Relaxed crystal structures

Ca23PtHf4O32 (Cmmm), relaxed in r2SCAN:
{"group": "Cmmm", "cell": {"a": 13.42, "b": 13.495, "c": 9.505}, "sites": [["Ca", "2a", 0, 0, 0], ["Ca", "2b", 0.5, 0, 0], ["Ca", "2c", 0.5, 0, 0.5], ["Ca", "4e", 0.25, 0.25, 0], ["Ca", "4f", 0.25, 0.25, 0.5], ["Ca", "16r", 0.1227, 0.1249, 0.2538], ["Ca", "16r", 0.1258, 0.3752, 0.2491], ["Pt", "2d", 0, 0, 0.5], ["Hf", "4h", 0.2492, 0, 0.5], ["Hf", "4i", 0, 0.2497, 0], ["O", "4k", 0, 0, 0.2477], ["O", "4l", 0, 0.5, 0.2503], ["O", "8m", 0.25, 0.25, 0.2511], ["O", "8n", 0, 0.2509, 0.2209], ["O", "8o", 0.2483, 0, 0.2803], ["O", "8p", 0.1099, 0.14, 0], ["O", "8p", 0.1105, 0.3604, 0], ["O", "8q", 0.139, 0.1121, 0.5], ["O", "8q", 0.1411, 0.3904, 0.5]]}

Ca23Hf4TaO32 (Cmmm), relaxed in r2SCAN:
{"group": "Cmmm", "cell": {"a": 13.395, "b": 13.484, "c": 9.497}, "sites": [["Ca", "2a", 0, 0, 0], ["Ca", "2b", 0.5, 0, 0], ["Ca", "2c", 0.5, 0, 0.5], ["Ca", "4e", 0.25, 0.25, 0], ["Ca", "4f", 0.25, 0.25, 0.5], ["Ca", "16r", 0.1228, 0.1251, 0.2532], ["Ca", "16r", 0.1258, 0.3753, 0.2493], ["Hf", "4h", 0.2482, 0, 0.5], ["Hf", "4i", 0, 0.25, 0], ["Ta", "2d", 0, 0, 0.5], ["O", "4k", 0, 0, 0.2567], ["O", "4l", 0, 0.5, 0.2505], ["O", "8m", 0.25, 0.25, 0.2516], ["O", "8n", 0, 0.2514, 0.2208], ["O", "8o", 0.2485, 0, 0.28], ["O", "8p", 0.1097, 0.1395, 0], ["O", "8p", 0.1107, 0.3604, 0], ["O", "8q", 0.1341, 0.1083, 0.5], ["O", "8q", 0.1417, 0.39, 0.5]]}

Ca23PdHf4O32 (Cmmm), relaxed in r2SCAN:
{"group": "Cmmm", "cell": {"a": 13.412, "b": 13.491, "c": 9.504}, "sites": [["Ca", "2a", 0, 0, 0], ["Ca", "2b", 0.5, 0, 0], ["Ca", "2c", 0.5, 0, 0.5], ["Ca", "4e", 0.25, 0.25, 0], ["Ca", "4f", 0.25, 0.25, 0.5], ["Ca", "16r", 0.1228, 0.1249, 0.2535], ["Ca", "16r", 0.1258, 0.3752, 0.2493], ["Pd", "2d", 0, 0, 0.5], ["Hf", "4h", 0.2486, 0, 0.5], ["Hf", "4i", 0, 0.2498, 0], ["O", "4k", 0, 0, 0.2498], ["O", "4l", 0, 0.5, 0.2503], ["O", "8m", 0.25, 0.25, 0.2512], ["O", "8n", 0, 0.2509, 0.2209], ["O", "8o", 0.2484, 0, 0.2801], ["O", "8p", 0.1099, 0.1398, 0], ["O", "8p", 0.1105, 0.3604, 0], ["O", "8q", 0.1378, 0.1111, 0.5], ["O", "8q", 0.1413, 0.3903, 0.5]]}

Ca23AgHf4O32 (P2/m), relaxed in r2SCAN:
{"group": "P2/m", "cell": {"a": 9.499, "b": 9.503, "c": 9.566, "beta": 90.19}, "sites": [["Ag", "1a", 0, 0, 0], ["Ca", "1b", 0, 0.5, 0], ["Ca", "1c", 0, 0, 0.5], ["Ca", "1d", 0.5, 0, 0], ["Ca", "1e", 0.5, 0.5, 0], ["Ca", "1f", 0, 0.5, 0.5], ["Ca", "1g", 0.5, 0, 0.5], ["Ca", "1h", 0.5, 0.5, 0.5], ["Ca", "4o", 0.0022, 0.2456, 0.7508], ["Ca", "4o", 0.2477, 0.2482, 0.9993], ["Ca", "4o", 0.2496, 0.251, 0.4998], ["Ca", "4o", 0.4991, 0.2503, 0.2496], ["Hf", "2m", 0.2468, 0, 0.253], ["Hf", "2n", 0.2497, 0.5, 0.7504], ["O", "2i", 0, 0.2523, 0], ["O", "2j", 0.5, 0.248, 0], ["O", "2k", 0, 0.2508, 0.5], ["O", "2l", 0.5, 0.2499, 0.5], ["O", "2m", 0.0293, 0, 0.263], ["O", "2m", 0.2427, 0, 0.0282], ["O", "2m", 0.2527, 0, 0.4701], ["O", "2m", 0.4684, 0, 0.2471], ["O", "2n", 0.0299, 0.5, 0.7506], ["O", "2n", 0.2504, 0.5, 0.5306], ["O", "2n", 0.2499, 0.5, 0.9697], ["O", "2n", 0.4713, 0.5, 0.7505], ["O", "4o", 0.2488, 0.22, 0.2489], ["O", "4o", 0.251, 0.279, 0.75]]}

Ca24Hf3NbO32 (P4/mmm), relaxed in r2SCAN:
{"group": "P4/mmm", "cell": {"a": 9.527, "c": 9.506}, "sites": [["Ca", "4j", 0.2516, 0.2516, 0], ["Ca", "4k", 0.2502, 0.2502, 0.5], ["Ca", "8s", 0.2496, 0, 0.2495], ["Ca", "8t", 0.2482, 0.5, 0.248], ["Hf", "1a", 0, 0, 0], ["Hf", "2e", 0, 0.5, 0.5], ["Nb", "1c", 0.5, 0.5, 0], ["O", "2g", 0, 0, 0.2209], ["O", "2h", 0.5, 0.5, 0.2117], ["O", "4i", 0, 0.5, 0.2792], ["O", "4l", 0.2202, 0, 0], ["O", "4m", 0.2799, 0, 0.5], ["O", "4n", 0.277, 0.5, 0], ["O", "4o", 0.2205, 0.5, 0.5], ["O", "8r", 0.2504, 0.2504, 0.2501]]}

Ca24AuHf3O32 (P4/mmm), relaxed in r2SCAN:
{"group": "P4/mmm", "cell": {"a": 9.509, "c": 9.546}, "sites": [["Ca", "4j", 0.2494, 0.2494, 0], ["Ca", "4k", 0.25, 0.25, 0.5], ["Ca", "8s", 0.2465, 0, 0.2524], ["Ca", "8t", 0.2495, 0.5, 0.2501], ["Au", "1a", 0, 0, 0], ["Hf", "1c", 0.5, 0.5, 0], ["Hf", "2e", 0, 0.5, 0.5], ["O", "2g", 0, 0, 0.2495], ["O", "2h", 0.5, 0.5, 0.2195], ["O", "4i", 0, 0.5, 0.2797], ["O", "4l", 0.2171, 0, 0], ["O", "4m", 0.2801, 0, 0.5], ["O", "4n", 0.2788, 0.5, 0], ["O", "4o", 0.2207, 0.5, 0.5], ["O", "8r", 0.25, 0.25, 0.2493]]}
